Trigonal CsK5P2 from first principles

This crystal was modelled from RbK5P2 (P3m1; itself a constructed crystal) by replacing Rb by Cs.

We optimised the atoms and lattice with plane-wave PBEsol in GPAW, keeping the symmetry. For comparison we relaxed it with the hybrid HSE06 (VASP), the machine-learned potential PET-OMat-S and r2SCAN (VASP).

Computing times, on virtual CPUs of a shared Intel Xeon server
Method | k-points | One run
PBEsol (GPAW) | 5×5×3 | 1.9 min on 2 CPUs
r2SCAN (VASP) | 5×5×3 | not given
r2SCAN-L (VASP) | 5×5×3 | not given
HSEsol (VASP) | 3×3×2 | not given
HSE06 (VASP) | 3×3×2 | not given
PET-OMat-S | n/a | under 1 s on 1 CPU
One run is the wall time to compute the 8-atom cell from scratch, at fixed geometry with those k-points, plus any analysis of its bands, orbitals and charges, which differs between methods. Semilocal runs correct the energies, forces and stresses of HSEsol (VASP) and HSE06 (VASP) for a coarse k-mesh, and a single run's time leaves them out.

The formation energy's elemental references include orthorhombic P. The HSE06 k-mesh is coarse, which can put its gap about 0.05 eV off.

The crystal is trigonal (P3m1). Its primitive cell in JSON:
{"lattice_angstrom": [[5.6564, 0.0, 0.0], [-2.8282, 4.8986, 0.0], [0.0, 0.0, 10.2581]], "species": ["P", "P", "K", "K", "K", "K", "K", "Cs"], "fractional": [[0.0, 0.0, 0.6579], [0.3333, 0.6667, 0.1728], [0.0, 0.0, 0.3404], [0.3333, 0.6667, 0.493], [0.3333, 0.6667, 0.8311], [0.6667, 0.3333, 0.1783], [0.6667, 0.3333, 0.6542], [0.0, 0.0, 0.0021]]}

Property | PBEsol | HSE06 | PET-OMat-S | r2SCAN
Band gap (eV) | 0.19 | 0.70 | n/a | 0.49
Formation energy (eV/atom) | −0.220 | −0.214 | −0.207 | −0.326
Volume per atom (Å³) | 35.53 | 37.25 | 38.25 | 36.92
Bulk modulus (GPa) | 15 | n/a | 13 | 15
Harmonic-mean electron mass (m_e) | n/a | 0.187 | n/a | 0.192
Shear modulus (GPa) | 6 | n/a | 5 | 6
Debye temperature from elasticity (K) | 163 | n/a | 153 | 167
Highest TO phonon at Γ (cm⁻¹) | 168 | n/a | 155 | 170

At 0 K, PBEsol finds no imaginary vibration at the zone centre.